Relaxed structures: P-6m2 MoC(10-10) on P-3m1 SrZn2As2(10-11)

8 cells of MoC(10-10) on 2 of SrZn2As2(10-11), with [1-213] along [1-210]; the film is strained by +4.4% and −0.5% in the plane and −1.2% along its normal. The learned potential PET-MAD placed the film on the substrate, for up to three pairs of terminations. DFT then relaxed up to 6 Å on each side of the interface, with the rest of the substrate held and the rest of the film rigid, and the same atoms of each slab alone.

The interface (28 As, 40 C, 40 Mo, 14 Sr and 28 Zn atoms), relaxed in r2SCAN+rVV10:
150
Lattice="4.2022 0 0 0 16.2186 0 0 0 48" pbc="T T F"
Zn 4.199 2.88 7.322
Zn 2.098 10.989 7.322
As 2.097 4.111 7.476
As 4.198 12.22 7.476
Sr 4.194 6.382 7.66
Sr 2.092 14.491 7.66
As 4.194 0.538 7.858
As 2.093 8.647 7.858
Zn 2.095 1.651 8.78
Zn 4.196 9.76 8.78
Zn 2.102 4.517 9.995
Zn 0.001 12.626 9.995
As 4.2 5.735 10.733
As 2.099 13.845 10.733
Sr 2.096 8.035 10.965
Sr 4.197 16.145 10.965
As 2.098 2.232 11.2
As 4.199 10.341 11.2
Zn 0 3.435 11.915
Zn 2.101 11.545 11.915
Zn 0 6.194 13.245
Zn 2.101 14.303 13.245
As 2.101 7.382 14.005
As 0 15.491 14.005
Sr 2.101 1.577 14.206
Sr 0 9.686 14.206
As 0 3.88 14.406
As 2.101 11.99 14.406
Zn 2.101 5.069 15.167
Zn 0 13.178 15.167
Zn 2.101 7.827 16.497
Zn 0 15.936 16.497
As 2.101 0.906 17.258
As 0 9.015 17.258
Sr 0 3.21 17.458
Sr 2.101 11.319 17.458
As 2.101 5.514 17.658
As 0 13.623 17.658
Zn 0 6.702 18.419
Zn 2.101 14.811 18.419
Zn 2.101 1.351 19.749
Zn 0 9.46 19.749
As 0 2.539 20.51
As 2.101 10.648 20.51
Sr 2.101 4.843 20.71
Sr 0 12.952 20.71
As 0 7.147 20.911
As 2.101 15.256 20.911
Zn 0 0.226 21.672
Zn 2.101 8.335 21.672
Zn 0 2.984 23.001
Zn 2.101 11.093 23.001
As 2.106 4.268 23.831
As 0 12.22 23.814
Sr 2.101 14.626 23.897
As 4.2 0.658 24.086
Sr 0.004 6.465 24.051
As 2.106 8.755 24.172
Zn 2.098 1.855 24.671
Zn 0.007 9.939 24.791
Zn 4.199 13.014 26.217
Zn 2.104 4.748 26.523
As 2.1 14.159 26.867
As 2.102 2.342 27.034
Sr 2.107 8.299 27.222
Sr 0.002 0.092 27.373
As 0.015 5.932 27.539
As 0.008 10.583 27.581
Zn 2.112 11.93 27.808
Zn 4.197 3.294 27.851
C 0.029 6.364 29.555
C 0.019 10.457 29.649
C 0.034 2.373 29.729
C 2.126 0.32 29.786
C 2.144 4.388 29.844
C 2.128 8.421 29.767
C 2.107 12.444 29.772
C 0.017 14.535 29.785
Mo 2.134 2.336 30.385
Mo 0.026 4.34 30.42
Mo 2.129 6.385 30.367
Mo 0.028 8.422 30.363
Mo 2.129 10.461 30.399
Mo 0.03 12.526 30.401
Mo 2.14 14.53 30.364
Mo 0.031 0.318 30.454
C 3.192 7.413 32.041
C 1.073 9.44 32.047
C 1.083 1.343 32.083
C 3.177 3.364 32.081
C 1.078 5.394 32.071
C 3.187 11.467 32.063
C 1.071 13.494 32.065
C 3.168 15.519 32.086
Mo 3.175 1.341 32.891
Mo 1.075 3.364 32.891
Mo 3.176 5.396 32.882
Mo 1.079 7.414 32.866
Mo 3.187 9.441 32.871
Mo 1.082 11.469 32.877
Mo 3.181 13.498 32.883
Mo 1.08 15.523 32.891
C 2.13 0.32 34.546
C 0.028 2.348 34.546
C 2.13 4.375 34.546
C 0.028 6.402 34.546
C 2.13 8.43 34.546
C 0.028 10.457 34.546
C 2.13 12.484 34.546
C 0.028 14.511 34.546
Mo 0.027 0.324 35.375
Mo 2.128 2.351 35.375
Mo 0.027 4.378 35.375
Mo 2.128 6.405 35.375
Mo 0.027 8.433 35.375
Mo 2.128 10.46 35.375
Mo 0.027 12.487 35.375
Mo 2.128 14.515 35.375
C 1.075 1.334 37.039
C 3.176 3.361 37.039
C 1.075 5.388 37.039
C 3.176 7.416 37.039
C 1.075 9.443 37.039
C 3.176 11.47 37.039
C 1.075 13.498 37.039
C 3.176 15.525 37.039
Mo 3.179 1.337 37.869
Mo 1.078 3.364 37.869
Mo 3.179 5.391 37.869
Mo 1.078 7.419 37.869
Mo 3.179 9.446 37.869
Mo 1.078 11.473 37.869
Mo 3.179 13.501 37.869
Mo 1.078 15.528 37.869
C 2.128 0.318 39.613
C 0.027 2.345 39.613
C 2.128 4.373 39.613
C 0.027 6.4 39.613
C 2.128 8.427 39.613
C 0.027 10.455 39.613
C 2.128 12.482 39.613
C 0.027 14.509 39.613
Mo 0.03 0.321 40.259
Mo 2.132 2.348 40.259
Mo 0.03 4.375 40.259
Mo 2.132 6.402 40.259
Mo 0.03 8.43 40.259
Mo 2.132 10.457 40.259
Mo 0.03 12.484 40.259
Mo 2.132 14.512 40.259

The strained slab of P-6m2 MoC(10-10) alone (40 C and 40 Mo atoms), relaxed in r2SCAN+rVV10:
80
Lattice="4.2022 0 0 0 16.2186 0 0 0 24" pbc="T T F"
C 2.116 0.676 6.769
C 0.015 2.703 6.769
C 2.116 4.731 6.769
C 0.015 6.758 6.769
C 2.116 8.785 6.769
C 0.015 10.813 6.769
C 2.116 12.84 6.769
C 0.015 14.867 6.769
Mo 0.014 0.676 7.317
Mo 2.115 2.703 7.317
Mo 0.014 4.73 7.317
Mo 2.115 6.758 7.317
Mo 0.014 8.785 7.317
Mo 2.115 10.812 7.317
Mo 0.014 12.84 7.317
Mo 2.115 14.867 7.317
C 1.066 1.689 9.023
C 3.167 3.717 9.023
C 1.066 5.744 9.023
C 3.167 7.771 9.023
C 1.066 9.799 9.023
C 3.167 11.826 9.023
C 1.066 13.853 9.023
C 3.167 15.881 9.023
Mo 3.166 1.689 9.822
Mo 1.065 3.716 9.822
Mo 3.166 5.743 9.822
Mo 1.065 7.771 9.822
Mo 3.166 9.798 9.822
Mo 1.065 11.825 9.822
Mo 3.166 13.853 9.822
Mo 1.065 15.88 9.822
C 2.116 0.674 11.487
C 0.015 2.701 11.487
C 2.116 4.728 11.487
C 0.015 6.755 11.487
C 2.116 8.783 11.487
C 0.015 10.81 11.487
C 2.116 12.838 11.487
C 0.015 14.865 11.487
Mo 0.014 0.677 12.316
Mo 2.115 2.704 12.316
Mo 0.014 4.731 12.316
Mo 2.115 6.759 12.316
Mo 0.014 8.786 12.316
Mo 2.115 10.813 12.316
Mo 0.014 12.841 12.316
Mo 2.115 14.868 12.316
C 1.062 1.687 13.98
C 3.163 3.714 13.98
C 1.062 5.742 13.98
C 3.163 7.769 13.98
C 1.062 9.796 13.98
C 3.163 11.824 13.98
C 1.062 13.851 13.98
C 3.163 15.878 13.98
Mo 3.166 1.69 14.809
Mo 1.065 3.717 14.809
Mo 3.166 5.745 14.809
Mo 1.065 7.772 14.809
Mo 3.166 9.799 14.809
Mo 1.065 11.827 14.809
Mo 3.166 13.854 14.809
Mo 1.065 15.881 14.809
C 2.115 0.671 16.554
C 0.014 2.699 16.554
C 2.115 4.726 16.554
C 0.014 6.753 16.554
C 2.115 8.781 16.554
C 0.014 10.808 16.554
C 2.115 12.835 16.554
C 0.014 14.863 16.554
Mo 0.017 0.674 17.2
Mo 2.119 2.701 17.2
Mo 0.017 4.728 17.2
Mo 2.119 6.756 17.2
Mo 0.017 8.783 17.2
Mo 2.119 10.81 17.2
Mo 0.017 12.838 17.2
Mo 2.119 14.865 17.2
